Relaxed surfaces of Ca3TeSe2 (P63/mmc)

Miller indices refer to the conventional cell with roughly a = 4.2 Å, c = 21.4 Å. A slab's termination, or an adsorbate's site, needn't be the most stable one. Unless it was free, the lattice is the bulk crystal's, which may come from another functional.

A (10-10) slab (18 Ca, 12 Se and 6 Te atoms), relaxed in r2SCAN+rVV10 with the first 20 atoms held:
36
Lattice="4.2654 0 0 0 21.1819 0 0 0 29.7958" pbc="T T F"
Ca 0 3.35 12.435
Ca 0 7.241 12.435
Se 0 12.271 12.435
Se 0 19.501 12.435
Se 2.133 1.681 13.667
Se 2.133 8.91 13.667
Ca 2.133 13.941 13.667
Ca 2.133 17.832 13.667
Ca 0 0 14.898
Te 0 5.295 14.898
Ca 0 10.591 14.898
Te 0 15.886 14.898
Ca 2.133 3.35 16.129
Ca 2.133 7.241 16.129
Se 2.133 12.271 16.129
Se 2.133 19.501 16.129
Se 0 1.681 17.361
Se 0 8.91 17.361
Ca 0 13.941 17.361
Ca 0 17.832 17.361
Te 0 5.295 7.534
Ca 2.133 3.443 8.803
Ca 2.133 7.148 8.803
Se 0 1.662 10.023
Se 0 8.929 10.023
Ca 2.133 0.078 11.274
Te 2.133 5.295 11.334
Ca 2.133 10.513 11.274
Ca 2.133 10.669 18.522
Te 2.133 15.886 18.462
Ca 2.133 21.104 18.522
Se 0 12.253 19.773
Se 0 19.52 19.773
Ca 2.133 14.033 20.993
Ca 2.133 17.739 20.993
Te 0 15.886 22.261

A (1 1 -2 12) slab (48 Ca, 32 Se and 16 Te atoms), relaxed in r2SCAN+rVV10:
96
Lattice="7.3879 0 0 0 33.2212 0 0 0 24.8162" pbc="T T F"
Te 3.439 5.176 7.41
Te 3.949 21.787 7.41
Ca 2.175 2.186 7.611
Se 6.292 16.026 7.569
Ca 5.213 18.796 7.611
Se 1.096 32.637 7.569
Se 1.271 10.667 7.751
Se 6.117 27.278 7.751
Ca 2.478 8.052 7.934
Ca 0.162 13.352 7.889
Ca 4.91 24.662 7.934
Ca 7.226 29.962 7.889
Te 7.189 3.422 8.884
Te 0.198 20.033 8.884
Ca 6.213 0.398 8.995
Ca 1.175 17.009 8.995
Ca 5.888 6.206 9.117
Se 4.863 8.962 9.137
Se 2.479 14.359 9.053
Ca 1.5 22.816 9.117
Se 2.525 25.573 9.137
Se 4.909 30.97 9.053
Ca 3.555 11.61 9.214
Ca 3.833 28.221 9.214
Ca 4.954 15.465 10.118
Ca 2.434 32.075 10.118
Te 3.668 1.755 10.238
Te 3.72 18.365 10.238
Ca 2.382 4.673 10.347
Ca 7.347 10.033 10.307
Se 6.114 12.735 10.311
Ca 5.005 21.283 10.347
Ca 0.041 26.643 10.307
Se 1.274 29.346 10.311
Se 1.119 7.329 10.369
Se 6.269 23.939 10.369
Ca 1.22 13.797 11.675
Ca 6.167 30.407 11.675
Te 7.376 0.078 11.792
Ca 6.158 2.991 11.806
Se 4.873 5.662 11.774
Ca 3.694 8.386 11.776
Se 2.426 11.082 11.801
Te 0.012 16.689 11.792
Ca 1.229 19.602 11.806
Se 2.515 22.273 11.774
Ca 3.694 24.996 11.776
Se 4.962 27.693 11.801
Se 1.268 4.066 13.015
Ca 0 6.763 13.04
Se 6.209 9.486 13.042
Ca 4.923 12.157 13.01
Te 3.705 15.07 13.025
Se 6.12 20.677 13.015
Ca 0 23.373 13.04
Se 1.179 26.097 13.042
Ca 2.465 28.768 13.01
Te 3.682 31.681 13.025
Ca 2.474 1.352 13.141
Ca 4.914 17.963 13.141
Se 2.575 7.82 14.447
Se 4.813 24.431 14.447
Se 4.968 2.413 14.505
Ca 3.735 5.116 14.509
Ca 1.312 10.476 14.469
Se 2.42 19.024 14.505
Ca 3.653 21.726 14.509
Ca 6.076 27.087 14.469
Te 0.026 13.394 14.578
Te 7.362 30.005 14.578
Ca 1.26 16.295 14.698
Ca 6.128 32.905 14.698
Ca 0.139 3.538 15.602
Ca 7.249 20.149 15.602
Se 6.218 6.186 15.679
Ca 5.194 8.943 15.699
Se 1.169 22.797 15.679
Ca 2.194 25.554 15.699
Se 1.215 0.789 15.763
Ca 4.869 14.75 15.821
Se 6.173 17.4 15.763
Ca 2.519 31.361 15.821
Te 3.892 11.726 15.932
Te 3.495 28.337 15.932
Ca 3.532 1.797 16.928
Ca 1.216 7.097 16.882
Ca 3.856 18.408 16.928
Ca 6.172 23.707 16.882
Se 2.423 4.481 17.066
Se 4.965 21.092 17.066
Ca 1.519 12.963 17.206
Se 2.598 15.733 17.247
Ca 5.869 29.573 17.206
Se 4.79 32.344 17.247
Te 0.255 9.972 17.406
Te 7.133 26.583 17.406

A (10-11) slab (18 Ca, 12 Se and 6 Te atoms), relaxed in r2SCAN+rVV10 with the first 21 atoms held:
36
Lattice="4.2654 0 0 2.1327 21.5016 0 0 0 29.8485" pbc="T T F"
Ca 4.265 2.454 12.028
Ca 2.133 9.799 12.059
Ca 4.265 17.143 12.09
Ca 4.265 6.287 12.696
Se 2.133 0.598 12.954
Te 2.133 15.016 12.969
Se 4.265 11.243 13.561
Ca 2.133 20.232 13.878
Se 2.133 7.72 14.196
Te 4.265 3.948 14.788
Se 4.265 18.365 14.803
Ca 2.133 12.676 15.06
Ca 2.133 1.82 15.667
Ca 4.265 9.164 15.698
Ca 2.133 16.509 15.729
Ca 2.133 5.652 16.335
Te 4.265 14.381 16.608
Se 2.133 21.465 16.593
Se 2.133 10.608 17.2
Ca 4.265 19.598 17.517
Se 4.265 7.086 17.835
Te 4.265 5.203 7.539
Ca 2.133 3.143 8.479
Ca 2.133 6.829 9.112
Se 4.265 1.21 9.377
Ca 4.265 20.888 10.325
Se 4.265 8.352 10.608
Se 2.133 19.002 11.179
Te 2.133 4.559 11.292
Se 2.133 17.778 18.535
Ca 4.265 12.11 18.648
Ca 2.133 8.546 19.12
Ca 4.265 15.909 19.246
Te 2.133 13.816 20.446
Se 4.265 9.874 20.817
Ca 2.133 11.298 21.931

A (10-12) slab (18 Ca, 12 Se and 6 Te atoms), relaxed in r2SCAN+rVV10:
36
Lattice="4.2654 0 0 0 22.4333 0 0 0 25.5394" pbc="T T F"
Te 2.133 3.693 7.547
Se 2.133 10.823 7.651
Ca 0 1.511 8.204
Se 2.133 21.965 8.826
Ca 0 12.068 8.927
Ca 0 4.9 9.373
Ca 0 20.054 9.447
Ca 2.133 8.873 9.484
Se 2.133 18.054 9.881
Ca 0 16.139 10.455
Te 2.133 13.854 10.659
Se 2.133 6.344 10.986
Se 0 9.926 11.083
Te 0 2.464 11.23
Ca 2.133 0.265 11.703
Se 0 20.769 12.271
Ca 2.133 11.237 12.61
Ca 0 7.567 12.77
Ca 2.133 18.784 12.77
Ca 2.133 3.897 12.93
Se 0 16.798 13.268
Ca 2.133 14.869 13.836
Te 0 12.67 14.31
Se 0 5.209 14.457
Se 2.133 8.79 14.554
Te 2.133 1.28 14.881
Ca 0 21.428 15.085
Se 2.133 19.513 15.659
Ca 2.133 6.262 16.055
Ca 0 17.514 16.092
Ca 0 10.234 16.166
Ca 0 3.066 16.612
Se 2.133 15.603 16.714
Ca 0 13.623 17.336
Se 2.133 4.312 17.889
Te 2.133 11.441 17.992
